Relaxed structures: amorphous SiO2/HfO2 with an oxide layer of 50% Th and 50% Ti

Each slab has the added oxide between SiO2 below and HfO2 above. Learned potentials melted, quenched and relaxed it. DFT then relaxed only its middle, for up to 12 steps.

A slab (Hf24O112Si24Th4Ti4), relaxed in r2SCAN:
168
Lattice="10.5 0 0 0 10.5 0 0 0 29" pbc="T T F"
O 1.223 1.496 5.238
O 0.797 4.043 5.231
O 8.543 4.627 5.207
O 10.306 6.548 5.229
O 3.434 2.932 5.522
O 5.775 4.204 5.468
O 0.224 9.252 5.566
Si 10.056 5 5.711
Si 1.808 2.898 5.847
Si 1.114 0.074 6.019
Si 7.151 4.893 6.031
O 6.842 6.506 6.063
O 2.092 7.518 6.059
Si 0.482 7.724 6.111
O 2.669 10.062 6.072
Si 4.738 3.371 6.425
O 4.549 8.046 6.369
Si 3.081 8.616 6.707
Si 5.918 7.465 7
O 5.706 2.26 7.195
O 10.038 4.964 7.342
O 0.391 0.531 7.387
O 1.788 3.089 7.484
O 7.397 4.171 7.477
O 6.677 8.809 7.482
O 8.363 1.619 7.572
O 4.088 4.281 7.621
O 0.072 7.45 7.686
Si 7.131 2.637 7.962
Si 9.507 0.617 8.195
O 1.87 5.605 8.346
O 5.611 6.534 8.292
O 2.691 8.867 8.272
O 8.942 9.605 8.299
Si 2.647 4.184 8.357
Si 0.286 5.98 8.367
Si 7.537 9.067 8.827
O 2.347 0.855 9.428
O 7.715 7.526 9.408
O 6.925 2.575 9.567
Si 2.777 9.778 9.609
O 9.894 1.076 9.673
Si 6.477 6.52 9.658
O 2.752 3.523 9.835
O 10.237 6.082 9.884
O 7.04 5.069 10.018
O 7.154 9.938 10.12
O 4.267 9.941 10.291
Si 2.442 2.08 10.488
Si 7.515 3.66 10.624
O 9.132 3.314 10.752
O 5.494 7.145 10.765
O 1.821 9.115 10.753
Si 9.946 1.922 11.013
O 1.046 2.17 11.346
Si 9.865 6.585 11.406
O 3.724 1.771 11.501
O 9.365 8.104 11.631
Si 4.427 0.237 11.722
O 8.633 5.667 11.986
O 6.978 3.503 12.149
Si 4.763 6.936 12.189
O 3.213 7.432 12.205
Th 7.915 9.738 12.21
O 9.383 1.08 12.268
O 0.631 6.115 12.348
Si 2.348 8.793 12.269
O 5.855 0.379 12.394
O 4.764 5.375 12.502
O 3.361 10.003 12.721
O 5.595 7.96 13.164
O 2.06 3.908 13.3
Ti 8.215 4.503 13.259
O 1.131 8.84 13.322
Th 4.494 3.438 13.468
Si 0.938 5.064 13.55
O 10.045 4.117 13.724
Th 0.7 2.029 14.378
O 7.446 5.583 14.375
O 3.334 1.901 14.579
O 7.559 9.355 14.577
O 6.391 2.959 14.708
Ti 5.918 8.674 14.843
O 1.323 5.759 14.949
Si 1.272 8.875 14.973
O 9.031 1.539 15.101
O 4.464 5.158 15.203
O 2.639 8.081 15.327
O 1.602 10.484 15.302
O 10.393 8.492 15.676
Ti 7.586 2.209 15.905
O 4.993 9.894 15.941
Hf 6.4 5.256 16.047
Hf 2.972 6.183 15.987
O 6.01 7.322 15.961
Hf 3.386 0.603 16.112
O 1.068 2.95 16.199
O 8.142 3.9 16.393
Th 8.802 9.391 17.035
O 5.701 3.707 17.197
O 7.25 0.951 17.281
O 3.448 2.049 17.503
O 3.773 7.199 17.538
O 10.355 0.125 17.686
O 2.941 4.846 17.683
O 10.336 5.289 17.934
O 7.119 5.864 17.882
O 3.227 10.021 17.866
Hf 1.182 3.724 18.054
Hf 4.862 8.819 18.076
O 6.854 8.774 18.19
Ti 4.484 3.547 18.417
Hf 8.495 4.221 18.378
O 9.915 2.793 18.55
O 9.06 7.852 18.91
O 7.448 2.909 19.344
O 1.701 7.555 19.274
Hf 3.22 0.901 19.369
Hf 10.448 1.02 19.418
Hf 6.787 1.115 19.36
O 1.714 2.301 19.373
Hf 3.283 6.322 19.376
Hf 7.157 7.079 19.444
O 4.92 2.178 19.541
Hf 0.044 6.595 19.482
O 5.107 7.486 19.607
O 4.733 4.839 19.749
O 5.066 10.218 19.731
O 8.551 0.141 19.821
O 1.566 5.039 19.899
O 8.574 5.479 19.97
O 1.538 10.359 19.971
O 3.303 1.049 21.529
O 6.808 1.049 21.529
O 10.296 1.052 21.534
O 3.312 6.304 21.534
O 6.807 6.302 21.538
O 10.306 6.304 21.543
O 3.307 3.775 21.72
O 6.806 3.774 21.729
O 10.304 3.778 21.732
O 3.303 9.024 21.728
O 6.806 9.021 21.73
O 10.302 9.024 21.735
Hf 1.557 4.894 22.018
Hf 5.057 4.893 22.017
Hf 8.554 4.894 22.024
Hf 1.552 10.141 22.017
Hf 5.055 10.137 22.011
Hf 8.552 10.141 22.018
Hf 3.305 2.306 23.11
Hf 6.803 2.301 23.115
Hf 10.303 2.306 23.118
Hf 3.305 7.555 23.121
Hf 6.804 7.554 23.124
Hf 10.304 7.557 23.128
O 1.552 1.014 23.485
O 5.055 1.01 23.48
O 8.55 1.011 23.491
O 1.558 3.454 23.54
O 5.051 3.452 23.541
O 8.552 3.453 23.548
O 1.563 6.263 23.493
O 5.056 6.26 23.494
O 8.553 6.261 23.5
O 1.554 8.706 23.548
O 5.054 8.703 23.544
O 8.552 8.705 23.552

A slab (Hf24O112Si24Th4Ti4), relaxed in r2SCAN:
168
Lattice="10.5 0 0 0 10.5 0 0 0 29" pbc="T T F"
O 5.078 5.465 5.108
O 4.267 8.167 5.055
O 4.216 2.88 5.183
O 3.462 0.288 5.298
O 9.48 2.924 5.495
O 6.843 3.628 5.547
O 1.594 2.156 5.577
Si 5.203 6.975 5.734
O 1.657 8.867 5.694
Si 5.261 3.991 5.808
O 6.788 7.422 5.836
Si 3.259 9.254 5.805
O 10.28 0.239 5.93
Si 3.172 1.799 5.854
O 8.656 5.58 6.017
Si 0.085 1.847 6.126
Si 8.335 3.964 6.122
O 9.494 8.159 6.066
Si 0.212 9.227 6.417
Si 8.275 7.118 6.498
O 4.516 6.729 7.174
O 4.916 3.97 7.42
O 3.715 9.208 7.375
O 3.427 1.845 7.465
O 0.013 2.103 7.727
O 8.313 3.641 7.702
O 0.502 9.185 8.036
O 8.092 7.309 8.118
Si 3.869 7.798 8.173
Si 4.4 2.756 8.393
Si 9.313 2.744 8.596
O 2.362 7.375 8.601
O 5.733 1.923 8.789
Si 1.097 8.164 9.134
O 8.314 1.593 9.217
O 10.473 6.981 9.379
Si 8.861 7.064 9.497
O 4.654 8.27 9.481
O 3.753 3.455 9.727
Si 6.835 1.209 9.778
O 9.866 3.568 9.883
O 6.853 10.095 10.061
O 8.4 5.705 10.179
O 4.573 5.918 10.35
O 8.676 8.276 10.572
O 1.434 8.772 10.556
Si 4.824 7.434 10.842
Si 4.03 4.511 10.96
Si 9.088 4.482 10.976
Si 7.318 9.016 11.197
O 6.459 1.739 11.25
O 6.334 7.727 11.285
O 7.867 3.826 11.733
O 5.245 3.987 11.906
O 2.889 4.879 12.028
O 10.057 10.064 11.959
O 10.14 5.041 12.099
O 3.851 7.892 12.055
Si 6.53 3.057 12.153
Th 0.262 7.988 12.221
O 7.58 9.457 12.702
O 1.285 1.314 12.766
Si 10.268 0.754 12.974
O 9.209 1.948 13.193
Si 3.615 8.687 13.469
O 6.54 2.682 13.708
Si 10.493 4.716 13.695
O 1.991 8.582 13.714
O 4.29 10.121 13.651
O 3.5 2.528 13.819
O 1.209 3.637 13.948
Si 1.946 2.165 13.953
O 0.887 6.035 14.057
O 9.661 7.947 14.182
Th 3.37 4.974 14.261
O 10.172 0.024 14.459
O 9.176 4.284 14.508
O 4.23 7.605 14.597
Hf 8.171 9.322 14.635
Ti 8.322 2.541 14.781
O 7.383 0.638 14.986
O 5.464 5.226 15.04
Th 5.187 1.198 15.098
O 1.62 1.541 15.408
O 6.65 8.339 15.435
Th 0.921 7.717 15.81
Si 5.138 8.089 15.913
O 6.923 2.886 16.144
Ti 0.237 0.564 16.166
O 9.408 2.115 16.234
O 4.245 3.115 16.211
O 2.612 6.054 16.18
O 4.433 9.528 16.303
O 9.316 9.463 16.439
Ti 5.833 4.264 16.465
O 1.501 9.721 16.64
O 4.998 7.217 17.282
O 4.786 1.052 17.822
O 7.111 4.944 17.834
O 10.323 7.253 17.763
Hf 3.334 9.851 17.999
O 10.13 0.822 18.066
O 7.63 0.866 18.134
O 2.283 1.083 18.111
O 9.671 4.212 18.138
O 2.146 4.294 18.121
O 4.704 4.478 18.088
Hf 3.367 6.069 18.146
O 2.442 7.915 18.128
O 7.693 7.859 18.215
Ti 8.96 2.432 18.32
Hf 3.559 2.71 18.286
Hf 8.727 9.649 18.352
Hf 8.762 6.058 18.459
O 4.957 9.508 19.293
Hf 6.103 0.902 19.45
Hf 6.119 7.869 19.531
Hf 0.966 0.826 19.628
Hf 0.777 4.294 19.587
Hf 6.096 4.484 19.597
Hf 0.933 7.761 19.556
O 4.924 6.274 19.73
O 10.227 9.429 19.663
O 10.168 2.491 19.788
O 4.98 2.658 19.778
O 7.539 2.772 19.767
O 10.178 6.072 19.936
O 2.213 6.085 19.96
O 2.254 9.677 19.97
O 7.393 9.664 20.044
O 2.21 2.625 20.061
O 7.496 6.072 20.08
O 1.089 0.88 21.675
O 6.338 0.877 21.675
O 1.088 4.378 21.677
O 6.336 4.379 21.677
O 1.088 7.879 21.674
O 6.339 7.875 21.674
O 3.616 0.879 21.876
O 8.868 0.876 21.875
O 3.616 4.382 21.875
O 8.866 4.374 21.876
O 3.617 7.88 21.873
O 8.867 7.877 21.872
Hf 2.506 2.63 22.159
Hf 7.755 2.625 22.161
Hf 2.505 6.131 22.16
Hf 7.756 6.126 22.159
Hf 2.506 9.628 22.16
Hf 7.757 9.627 22.159
Hf 5.091 0.878 23.262
Hf 10.344 0.875 23.262
Hf 5.091 4.379 23.263
Hf 10.342 4.374 23.262
Hf 5.094 7.878 23.261
Hf 10.341 7.875 23.261
O 1.14 2.626 23.633
O 6.386 2.627 23.631
O 1.14 6.129 23.633
O 6.39 6.13 23.634
O 1.14 9.627 23.633
O 6.388 9.63 23.631
O 3.946 2.631 23.688
O 9.198 2.624 23.687
O 3.949 6.131 23.686
O 9.199 6.125 23.684
O 3.948 9.628 23.686
O 9.198 9.625 23.686

A slab (Hf24O112Si24Th4Ti4), relaxed in r2SCAN:
168
Lattice="10.5 0 0 0 10.5 0 0 0 29" pbc="T T F"
O 6.141 0.869 5.056
O 5.346 5.989 5.234
O 4.824 8.987 5.177
O 8.602 1.873 5.343
O 6.362 3.542 5.283
O 3.577 0.885 5.677
Si 7.016 2.098 5.683
Si 4.957 0.007 5.784
O 0.947 1.643 5.817
O 10.083 3.88 5.806
Si 5.143 7.518 5.844
O 1.465 5.712 5.911
O 9.335 6.486 5.867
Si 9.977 2.309 6.152
Si 5.979 4.816 6.213
O 6.708 7.78 6.324
Si 10.425 5.354 6.363
Si 2.174 0.802 6.497
O 1.809 9.721 6.469
Si 7.979 6.825 6.743
O 3.753 7.246 6.707
O 7.331 5.355 6.932
Si 2.366 6.455 7.061
O 6.782 2.084 7.296
O 5.356 10.391 7.382
O 5.014 4.557 7.493
O 1.222 7.476 7.607
O 9.706 1.882 7.698
Si 1.21 9.049 7.816
O 10.347 5.186 7.978
O 2.41 1.189 8.093
O 8.545 7.534 8.062
O 10.334 9.829 8.092
Si 6.513 0.741 8.153
O 2.702 5.34 8.188
O 7.905 10.429 8.172
Si 9.359 0.531 8.533
Si 4.13 4.897 8.809
O 2.096 9.34 9.116
Si 2.393 0.386 9.506
O 6.155 1.244 9.626
Si 0.39 5.41 9.557
O 4.759 6.123 9.642
Si 8.589 7.329 9.649
O 4.001 3.642 9.764
O 9.327 0.977 10.069
O 9.64 6.234 10.134
O 5.489 8.524 10.065
O 3.838 0.265 10.201
O 1.639 6.293 10.259
O 7.264 6.649 10.276
O 0.391 4.014 10.407
O 8.991 8.664 10.468
O 1.322 0.865 10.616
Si 5.706 6.992 10.589
Si 4.399 9.392 10.879
Th 5.273 2.531 11.212
O 3.212 8.351 11.194
Si 10.354 0.905 11.284
Si 2.068 7.27 11.496
O 6.937 4.223 11.707
Si 0.144 3.805 12.012
O 0.708 8.038 11.973
Si 9.656 8.589 11.965
O 10.133 2.236 12.215
O 5.667 6.667 12.172
O 5.132 9.871 12.187
O 3.359 2.03 12.319
O 9.914 10.197 12.289
Ti 7.639 5.604 12.463
O 6.577 1.472 12.746
O 9.576 4.827 12.679
O 1.498 3.942 12.894
O 2.524 6.564 12.885
O 8.943 7.494 12.898
Si 6.03 0.051 13.318
Si 2.824 3.043 13.431
O 4.073 4.079 13.626
O 7.447 9.861 13.759
O 7.075 5.5 14.15
Th 4.507 6.083 14.342
Th 0.498 6.529 14.258
Th 8.553 1.544 14.352
O 5.215 10.429 14.683
O 2.316 2.407 14.828
O 0.107 0.609 15.139
O 6.819 2.454 15.198
O 0.491 8.367 15.266
O 5.893 7.521 15.395
O 2.469 5.943 15.68
Hf 6.618 9.401 15.733
O 9.88 2.994 15.77
O 9.557 5.857 15.812
Ti 0.945 2.027 15.996
O 8.245 0.189 16.096
Hf 7.508 6.277 16.067
O 8.355 8.171 16.166
Hf 9.88 9.515 16.429
O 5.37 5.033 16.457
Hf 6.182 3.074 16.885
O 7.819 4.431 16.959
O 1.351 3.865 17.112
Hf 9.859 4.468 17.302
O 5.578 10.024 17.285
Ti 2.28 5.424 17.475
O 0.814 1.119 17.608
O 4.563 2.135 17.695
O 6.925 6.812 18
O 7.321 1.813 18.078
O 0.67 6.169 18.06
O 3.732 7.03 18.069
O 10.415 9.196 18.373
Hf 5.232 5.673 18.458
O 3.468 4.502 18.71
Ti 6.304 0.16 18.751
O 7.817 9.662 18.878
O 9.272 4.009 19.129
O 6.038 3.929 19.175
Hf 0.683 0.503 19.433
Hf 4.047 2.656 19.483
Hf 0.532 7.635 19.559
Hf 7.299 7.945 19.649
Hf 7.863 2.827 19.685
Hf 3.713 8.237 19.72
O 2.007 9.315 19.687
O 5.495 9.237 19.775
O 2.336 1.552 20.009
O 9.358 1.332 20.102
O 5.69 1.469 20.129
O 9.16 7.086 20.067
O 5.579 6.734 20.161
O 2.255 6.787 20.196
O 0.478 2.732 21.775
O 3.972 2.735 21.773
O 7.48 2.732 21.772
O 0.477 7.982 21.77
O 3.972 7.984 21.77
O 7.48 7.982 21.767
O 0.481 0.206 21.964
O 3.98 0.209 21.964
O 7.481 0.207 21.965
O 0.483 5.454 21.966
O 3.98 5.458 21.965
O 7.482 5.456 21.959
Hf 2.23 1.327 22.257
Hf 5.731 1.324 22.256
Hf 9.232 1.324 22.257
Hf 2.23 6.575 22.256
Hf 5.732 6.574 22.251
Hf 9.232 6.573 22.253
Hf 0.481 3.989 23.359
Hf 3.98 3.992 23.356
Hf 7.482 3.99 23.352
Hf 0.48 9.237 23.355
Hf 3.979 9.241 23.354
Hf 7.481 9.236 23.353
O 2.229 2.699 23.729
O 5.729 2.7 23.724
O 9.231 2.697 23.727
O 2.228 7.949 23.725
O 5.73 7.948 23.719
O 9.23 7.945 23.722
O 2.233 5.141 23.786
O 5.733 5.14 23.779
O 9.229 5.139 23.782
O 2.231 10.39 23.784
O 5.73 10.388 23.782
O 9.231 10.387 23.784

A slab (Hf24O112Si24Th4Ti4), relaxed in r2SCAN:
168
Lattice="10.5 0 0 0 10.5 0 0 0 29" pbc="T T F"
O 1.266 4.502 5.054
O 9.204 5.132 5.231
O 0.423 7.21 5.163
O 2.024 1.841 5.38
O 6.231 4.824 5.419
O 1.295 9.807 5.448
O 7.524 7.031 5.488
Si 0.225 5.643 5.619
O 9.134 9.117 5.603
O 6.347 9.361 5.569
O 3.734 3.728 5.763
Si 7.704 5.474 5.826
Si 2.143 3.384 5.883
Si 0.193 8.676 5.888
Si 7.675 8.526 6.05
O 3.873 10.435 5.972
Si 2.305 0.413 6.114
Si 4.957 4.532 6.448
Si 5.14 9.681 6.645
O 4.251 5.845 7.086
O 0.579 5.734 7.213
O 1.551 3.405 7.425
O 7.866 5.01 7.375
O 4.654 8.32 7.384
O 0.396 8.59 7.479
O 2.048 0.667 7.697
O 5.615 3.677 7.665
O 7.579 8.41 7.675
O 5.914 10.472 7.846
O 7.849 2.363 8.114
Si 7.139 3.821 8.194
Si 4.088 7.032 8.174
Si 1.022 4.642 8.337
O 2.556 7.418 8.524
Si 7.001 9.549 8.669
Si 1.189 8.236 8.828
O 10.406 1.369 8.856
O 8.33 10.417 8.859
Si 1.347 0.691 9.131
Si 8.803 1.42 9.089
O 10.271 4.141 9.321
O 4.842 6.65 9.511
O 1.917 5.046 9.641
O 1.375 9.64 9.646
O 0.172 7.33 9.682
O 7.09 4.274 9.793
O 6.481 9.029 10.092
O 2.19 1.541 10.247
Si 0.647 4.585 10.644
O 8.611 1.647 10.669
O 8.281 7.254 10.838
Si 4.608 6.363 11.077
Si 9.882 7.147 11.077
Si 6.559 4.235 11.339
Si 7.002 8.113 11.334
O 5.019 4.801 11.379
O 10.365 5.649 11.557
O 1.227 3.495 11.666
Si 2.095 2.103 11.766
O 3.19 6.495 11.777
O 5.754 7.226 11.812
O 6.458 2.717 11.891
O 10.322 8.2 12.177
Ti 7.987 1.87 12.335
O 7.411 4.967 12.522
O 7.371 8.973 12.641
O 3.338 2.624 12.704
O 1.524 0.98 12.784
O 9.488 2.551 13.078
Th 3.15 5.053 13.521
O 7.361 0.752 13.597
Th 0.874 9.414 13.644
O 4.944 9.876 13.615
Si 6.523 9.869 13.731
O 2.715 8.452 13.946
Si 10.081 2.935 14.539
O 1.165 3.243 14.503
Hf 7.25 5.231 14.533
Hf 2.747 1.906 14.611
O 5.201 5.581 14.589
O 8.995 4.053 15.076
O 2.179 6.022 15.161
O 6.73 9.237 15.242
O 3.674 3.573 15.25
O 9.774 9.284 15.302
O 1.852 0.227 15.366
O 8.055 6.793 15.382
Th 3.933 9.105 15.583
O 4.315 1.079 15.659
O 9.792 1.776 15.656
Ti 8.275 8.504 15.92
O 6.659 4.074 16.06
O 6.827 1.394 16.521
Hf 4.722 4.721 16.555
O 1.86 8.42 16.616
Hf 8.237 2.734 16.688
Si 5.283 1.353 16.95
Ti 1.893 6.589 16.868
O 4.363 6.973 16.859
Th 0.351 10.429 17.342
O 0.175 6.19 17.365
O 2.863 4.867 17.616
O 8.55 9.002 17.633
O 4.947 2.737 17.765
O 4.99 10.476 17.776
O 1.64 1.757 17.876
O 9.123 1.43 18.14
O 8.597 3.98 18.231
O 5.633 5.139 18.477
O 2.441 6.962 18.776
Hf 9.617 5.588 18.888
Hf 4.64 6.941 18.87
O 2.015 10.043 18.926
O 6.227 8.2 19.04
Ti 2.148 1.416 19.526
O 0.23 3.869 19.521
Hf 2.111 4.798 19.515
O 10.354 8.84 19.458
Hf 8.348 8.732 19.617
Hf 5.287 3.611 19.718
O 8.22 6.717 19.693
Hf 5.325 9.907 19.707
Hf 9.152 2.523 19.756
O 3.192 3.102 19.797
O 7.089 2.839 20.023
Hf 1.768 8.387 20.024
O 3.896 8.465 20.086
O 7.276 10.451 20.15
O 0.342 1.226 20.247
O 0.558 6.231 20.243
O 3.894 0.749 20.265
O 3.928 5.554 20.274
O 2.062 4.51 21.838
O 5.565 4.501 21.841
O 9.061 4.505 21.838
O 2.057 9.755 21.837
O 5.563 9.752 21.843
O 9.053 9.755 21.841
O 2.062 1.78 22.039
O 5.562 1.776 22.046
O 9.06 1.78 22.042
O 2.06 7.032 22.023
O 5.559 7.026 22.031
O 9.057 7.029 22.028
Hf 0.309 0.665 22.327
Hf 3.81 0.665 22.333
Hf 7.311 0.663 22.334
Hf 0.308 5.915 22.316
Hf 3.807 5.913 22.321
Hf 7.309 5.91 22.321
Hf 5.563 3.248 23.428
Hf 2.062 3.251 23.424
Hf 9.063 3.251 23.426
Hf 2.058 8.496 23.417
Hf 5.56 8.493 23.421
Hf 9.058 8.494 23.42
O 0.311 4.54 23.789
O 3.809 4.539 23.793
O 7.314 4.538 23.796
O 0.309 7.344 23.843
O 3.806 7.344 23.847
O 7.308 7.342 23.848
O 0.305 9.785 23.792
O 3.804 9.784 23.796
O 7.307 9.782 23.801
O 0.313 2.099 23.855
O 3.811 2.099 23.86
O 7.313 2.097 23.862

A slab (Hf24O112Si24Th4Ti4), relaxed in r2SCAN:
168
Lattice="10.5 0 0 0 10.5 0 0 0 30" pbc="T T F"
O 4.432 2.27 5.485
O 1.666 3.479 5.602
O 6.175 0.134 5.77
O 9.395 3.806 5.829
O 7.003 2.709 5.903
Si 5.783 1.675 6.212
Si 3.135 2.977 6.218
O 8.606 9.774 6.154
O 7.207 5.324 6.445
O 6.801 7.912 6.427
O 0.163 8.031 6.477
Si 0.353 3.848 6.553
Si 7.929 3.869 6.556
Si 7.053 9.508 6.596
O 0.58 0.2 6.71
O 3.737 4.37 6.783
O 2.503 6.864 6.93
Si 10.016 9.482 6.893
O 2.725 1.775 7.223
O 0.433 5.36 7.17
Si 6.63 6.561 7.332
Si 0.928 6.899 7.383
Si 3.577 5.791 7.529
O 5.041 6.431 7.62
Si 1.262 1.297 7.713
O 0.365 2.667 7.7
O 5.627 1.62 7.846
O 8.175 3.65 8.142
O 6.676 9.743 8.169
O 9.646 9.429 8.461
O 7.392 6.573 8.777
Si 6.426 0.661 8.904
O 0.65 7.372 8.938
O 2.892 5.455 8.96
O 1.536 0.612 9.142
O 7.923 1.244 9.167
Si 8.096 2.807 9.475
Si 10.226 8.493 9.659
O 5.497 0.412 10.218
Si 7.804 6.793 10.331
O 6.891 3.4 10.43
O 8.977 7.876 10.442
O 9.255 3.137 10.565
Si 3.226 5.794 10.552
Si 1.393 0.208 10.662
O 0.61 9.305 10.741
O 3.065 7.389 11.038
O 2.909 0.137 11.145
O 4.735 5.391 11.106
O 8.326 5.488 11.14
O 6.497 7.301 11.146
O 2.196 4.847 11.347
O 0.551 1.324 11.441
Si 4.482 0.325 11.488
Si 8.086 3.922 11.471
Si 5.668 6.299 12.112
O 4.638 9.396 12.313
Si 3.543 8.12 12.437
O 4.667 1.562 12.476
O 0.266 3.774 12.68
Si 0.318 2.153 12.771
Si 1.442 4.905 12.786
O 7.891 3.281 12.904
O 0.9 6.385 13.056
O 4.632 7.082 13.082
O 6.639 5.635 13.222
O 9.616 1.625 13.75
O 2.651 8.412 13.726
O 1.53 1.867 13.827
O 2.491 4.545 13.992
Th 3.76 2.633 14.222
Ti 7.643 2.062 14.313
O 6.964 7.951 14.574
Si 6.941 6.353 14.702
Ti 1.267 7.099 14.729
O 6.835 0.469 14.849
O 6.096 3.13 14.803
O 0.172 8.491 14.945
Th 5.114 9.111 15.06
O 4.229 0.804 15.39
O 8.032 5.469 15.51
Hf 0.211 1.974 15.566
O 0.343 5.72 15.636
O 5.562 6.078 15.601
O 8.537 2.05 15.903
O 0.879 0.253 16.166
O 2.09 2.534 16.177
Ti 5.833 4.343 16.164
O 2.54 6.92 16.214
Si 0.046 9.351 16.288
O 9.018 9.787 16.427
O 4.174 3.809 16.509
O 3.515 9.276 16.73
Hf 7.554 0.376 16.864
Th 1.913 4.823 16.907
O 10.374 3.358 17.149
O 6.282 9.353 17.149
Th 3.227 0.923 17.399
O 7.068 3.831 17.384
Hf 8.916 5.163 17.398
O 0.61 8.594 17.583
O 7.789 6.565 18.092
Hf 2.906 7.913 18.093
O 0.074 6.063 18.404
O 5.321 1.497 18.534
O 8.258 1.237 18.631
O 2.767 5.864 18.695
O 4.795 7.346 18.66
O 1.237 1.041 18.816
Hf 6.704 8.025 18.872
O 8.564 8.946 18.996
Hf 10.339 2.648 19.182
Hf 6.877 2.985 19.233
O 8.723 3.91 19.23
Ti 10.189 8.04 19.295
O 3.482 9.854 19.297
O 1.201 3.898 19.738
O 5.441 4.178 19.746
O 1.617 8.224 19.7
O 6.477 9.661 20.18
Hf 4.961 0.491 20.32
Hf 1.32 5.816 20.262
Hf 4.813 5.937 20.269
Hf 8.422 0.056 20.372
Hf 1.659 10.344 20.371
O 10.248 9.603 20.5
O 6.44 6.958 20.667
O 9.878 1.609 20.805
O 6.693 1.654 20.818
O 10.154 6.891 20.77
O 3.128 1.296 20.856
O 3.079 6.615 20.964
O 1.352 0.328 22.466
O 4.853 0.332 22.466
O 8.359 0.328 22.467
O 1.35 5.578 22.467
O 4.849 5.581 22.465
O 8.359 5.579 22.467
O 1.351 2.856 22.662
O 4.848 2.859 22.659
O 8.349 2.856 22.664
O 1.348 8.106 22.666
O 4.847 8.108 22.662
O 8.345 8.105 22.665
Hf 3.099 1.745 22.949
Hf 10.1 1.743 22.95
Hf 6.597 1.746 22.951
Hf 3.097 6.995 22.951
Hf 6.596 6.995 22.953
Hf 10.097 6.993 22.953
Hf 4.848 4.33 24.05
Hf 1.351 4.33 24.051
Hf 8.352 4.33 24.051
Hf 1.349 9.581 24.052
Hf 4.848 9.581 24.051
Hf 8.349 9.579 24.051
O 3.098 0.375 24.422
O 6.6 0.375 24.421
O 10.1 0.373 24.424
O 3.098 5.626 24.424
O 6.6 5.624 24.421
O 10.101 5.624 24.426
O 3.101 3.184 24.476
O 6.597 3.185 24.475
O 10.1 3.184 24.474
O 3.099 8.435 24.477
O 6.594 8.434 24.479
O 10.096 8.433 24.476
